Relaxed surfaces of Ti4SiC3 (R-3m)

Miller indices refer to the conventional cell with roughly a = 3.1 Å, c = 67.9 Å. A slab's termination, or an adsorbate's site, needn't be the most stable one. Unless it was free, the lattice is the bulk crystal's, which may come from another functional.

A (1 0 -1 10) slab (30 C, 10 Si and 40 Ti atoms), relaxed in r2SCAN:
80
Lattice="3.0694 0 0 0 24.3079 0 0 0 27.8251" pbc="T T F"
Si 0 4.321 7.569
Ti 1.535 6.466 7.575
C 0 7.783 7.84
C 0 22.555 7.98
Ti 1.535 9.291 8.358
C 0 10.718 8.597
Ti 1.535 21.76 8.883
Ti 1.535 2.683 8.951
Ti 0 24.199 9.027
Ti 1.535 12.162 9.083
C 0 13.655 9.318
Si 1.535 5.11 9.833
Ti 1.535 15.041 9.778
Ti 0 7.321 9.972
C 0 16.623 10.007
C 0 1.858 10.08
C 1.535 23.422 10.234
C 1.535 8.688 10.366
Ti 1.535 17.916 10.413
Si 0 20.152 10.494
Ti 0 10.209 10.75
C 1.535 11.658 11.097
Ti 1.535 0.982 11.408
Ti 0 3.536 11.42
Ti 0 13.117 11.483
Ti 0 22.711 11.484
C 1.535 14.615 11.799
Ti 0 16.045 12.183
Si 0 6.063 12.331
Ti 1.535 8.271 12.42
C 1.535 17.611 12.483
C 1.535 2.809 12.622
C 0 0.101 12.706
C 0 9.613 12.853
Ti 0 18.951 12.907
Si 1.535 21.173 13.083
Ti 1.535 11.164 13.197
C 0 12.603 13.564
Ti 0 1.938 13.913
Ti 1.535 4.47 13.893
Ti 1.535 14.092 13.913
Ti 1.535 23.713 13.932
C 0 15.581 14.261
Ti 1.535 17.019 14.628
Si 1.535 7.01 14.742
Ti 0 9.233 14.918
C 0 18.57 14.972
C 0 3.774 15.119
C 1.535 1.066 15.203
C 1.535 10.572 15.342
Ti 1.535 19.912 15.406
Si 0 22.121 15.494
Ti 0 12.139 15.642
C 1.535 13.569 16.027
Ti 0 5.473 16.341
Ti 0 15.067 16.342
Ti 0 0.34 16.405
Ti 1.535 2.893 16.417
C 1.535 16.526 16.728
Ti 0 17.975 17.075
Si 0 8.032 17.331
Ti 1.535 10.267 17.412
C 1.535 19.495 17.459
C 1.535 4.762 17.591
C 0 2.018 17.745
C 0 11.561 17.818
Ti 0 20.862 17.853
Ti 1.535 13.143 18.047
Si 1.535 23.074 17.992
C 0 14.528 18.507
Ti 1.535 16.022 18.742
Ti 0 3.984 18.798
Ti 1.535 1.193 18.874
Ti 1.535 6.424 18.942
C 0 17.466 19.228
Ti 1.535 18.893 19.467
C 0 5.629 19.845
C 0 20.4 19.985
Ti 1.535 21.718 20.25
Si 0 23.863 20.256

A (0001) slab (12 C, 4 Si and 16 Ti atoms), relaxed in r2SCAN with the first 18 atoms held:
32
Lattice="3.0694 0 0 0 5.3163 0 0 0 35.2967" pbc="T T F"
Ti 1.535 0.886 12.117
Ti 0 3.544 12.117
Si 0 1.772 14.156
Si 1.535 4.43 14.156
Ti 1.535 0.886 16.175
Ti 0 3.544 16.175
C 0 0 17.272
C 1.535 2.658 17.272
Ti 0 1.772 18.608
Ti 1.535 4.43 18.608
C 1.535 0.886 19.798
C 0 3.544 19.798
Ti 0 0 21.051
Ti 1.535 2.658 21.051
C 0 1.772 22.304
C 1.535 4.43 22.304
Ti 1.535 0.886 23.495
Ti 0 3.544 23.495
Ti 0 0 7.392
Ti 1.535 2.658 7.391
C 1.535 0.886 8.416
C 0 3.544 8.416
Ti 0 1.772 9.753
Ti 1.535 4.43 9.753
C 0 0 11.016
C 1.535 2.658 11.016
C 0 0.019 24.801
C 1.535 2.642 24.885
Ti 1.535 4.445 25.847
Ti 0 1.747 26.018
Si 1.535 0.652 28.041
Si 0 4.1 28.002

A (1 0 -1 16) slab (30 C, 10 Si and 40 Ti atoms), relaxed in r2SCAN:
80
Lattice="3.0694 0 0 0 26.7086 0 0 0 25.3541" pbc="T T F"
C 0 10.955 7.256
Ti 1.535 15.318 7.674
Ti 0 19.988 8.008
C 1.535 21.332 8.035
Ti 0 12.68 8.126
Si 1.535 17.82 8.073
C 1.535 24.387 8.139
Ti 1.535 10.22 8.196
Ti 0 22.947 8.213
C 1.535 0.725 8.254
Si 1.535 7.544 8.333
Ti 0 25.909 8.326
Ti 0 2.179 8.428
C 1.535 3.8 8.351
Ti 0 5.144 8.534
C 0 14.787 8.883
C 1.535 12.058 9.437
Ti 0 16.626 9.964
Si 0 8.737 10.143
Ti 1.535 21.374 10.188
C 0 22.772 10.307
Ti 1.535 14.08 10.355
Ti 1.535 24.327 10.368
C 0 25.824 10.394
Ti 1.535 0.623 10.477
C 0 2.152 10.497
Si 0 19.215 10.515
Ti 1.535 3.621 10.603
C 0 5.206 10.599
Ti 1.535 6.583 10.779
Ti 0 11.516 10.758
C 1.535 16.097 11.272
C 0 13.407 11.737
Ti 1.535 17.929 12.304
Ti 0 22.748 12.44
C 1.535 24.172 12.524
Ti 0 25.771 12.533
C 1.535 0.544 12.622
Si 1.535 10.266 12.619
Ti 0 2.067 12.677
C 1.535 3.59 12.732
Ti 0 15.421 12.677
Si 1.535 20.576 12.735
Ti 0 5.071 12.821
C 1.535 6.67 12.83
Ti 0 8.094 12.914
Ti 1.535 12.913 13.05
C 0 17.436 13.617
C 1.535 14.745 14.082
Ti 0 19.326 14.596
Ti 1.535 24.259 14.575
Ti 1.535 0.512 14.751
Si 0 11.627 14.839
C 0 25.636 14.755
C 0 1.981 14.858
Ti 1.535 3.51 14.877
C 0 5.018 14.96
Ti 1.535 6.515 14.986
C 0 8.07 15.047
Ti 1.535 16.763 14.999
Ti 1.535 9.468 15.166
Si 0 22.105 15.211
Ti 0 14.216 15.39
C 1.535 18.785 15.917
C 0 16.056 16.471
Ti 0 25.698 16.82
Ti 0 1.954 16.926
C 1.535 0.334 17.003
Ti 0 4.933 17.028
Si 1.535 23.298 17.021
C 1.535 3.408 17.1
Ti 0 7.896 17.141
C 1.535 6.455 17.215
Ti 0 18.162 17.228
Ti 1.535 20.622 17.158
C 1.535 9.51 17.319
Ti 0 10.854 17.346
Si 1.535 13.022 17.281
Ti 1.535 15.524 17.68
C 0 19.887 18.098

A (1 0 -1 19) slab (30 C, 10 Si and 40 Ti atoms), relaxed in r2SCAN with the first 30 atoms held:
80
Lattice="3.0694 0 0 -1.5347 28.2096 0 0 0 24.8583" pbc="T T F"
C 1.535 0.742 10.453
Si 0 7.963 10.603
Ti 1.535 2.828 11.11
Si 1.535 25.903 11.616
Ti 0 0.387 11.821
C 1.535 4.914 11.767
C 1.535 19.26 12.139
Ti 0 20.745 12.14
C 1.535 22.345 12.053
Ti 0 23.754 12.11
Ti 0 11.698 12.242
Ti 0 14.708 12.212
C 1.535 16.192 12.213
Ti 0 17.726 12.176
C 1.535 13.107 12.299
Ti 1.535 6.856 12.531
C 0 2.328 12.586
Si 1.535 9.549 12.736
Ti 0 4.415 13.242
Si 0 27.489 13.749
C 0 6.501 13.899
Ti 1.535 1.973 13.954
C 0 23.932 14.186
Ti 1.535 25.341 14.242
Ti 1.535 16.294 14.345
C 0 17.778 14.346
Ti 1.535 19.313 14.309
C 0 20.847 14.272
Ti 1.535 22.331 14.273
Ti 1.535 13.284 14.375
Si 1.532 22.807 7.307
C 1.535 1.933 7.681
Ti 1.535 25.392 7.713
C 1.535 16.109 7.844
C 1.534 19.17 7.756
Ti 0 20.525 7.833
C 1.535 13.061 7.904
Ti 0 17.571 7.933
C 1.535 10.002 7.967
Ti 0 14.593 8.002
Ti 0 8.66 8.054
Ti 0 11.62 8.057
Ti 1.535 3.698 8.3
C 1.535 27.191 8.369
Si 1.535 6.543 8.578
Ti 0 1.255 8.795
Si 0.001 24.315 9.525
C 0 3.35 9.624
Ti 0 27.029 9.653
C 0 20.757 9.903
C 0 17.682 9.998
Ti 1.535 19.165 10.01
Ti 1.535 22.161 9.975
Ti 1.535 10.147 10.126
C 0 11.569 10.149
Ti 1.535 13.135 10.12
C 0 14.634 10.072
Ti 1.535 16.148 10.069
Ti 0 5.282 10.405
C 0 14.696 14.449
Ti 0 8.46 14.678
C 1.535 3.908 14.755
Si 0 11.159 15.02
Ti 1.535 5.985 15.36
Si 0 0.784 15.856
Ti 0 3.637 16.082
C 1.535 8.025 16.106
Ti 0 23.867 16.299
Ti 0 26.84 16.309
Ti 0 17.881 16.419
Ti 0 20.874 16.356
C 1.535 25.49 16.391
Ti 0 14.913 16.504
C 1.535 19.349 16.514
C 1.535 22.416 16.453
C 1.535 16.268 16.598
C 0 5.501 16.778
Ti 1.535 9.964 16.858
Si 1.535 12.556 16.94
Ti 0 7.395 17.35
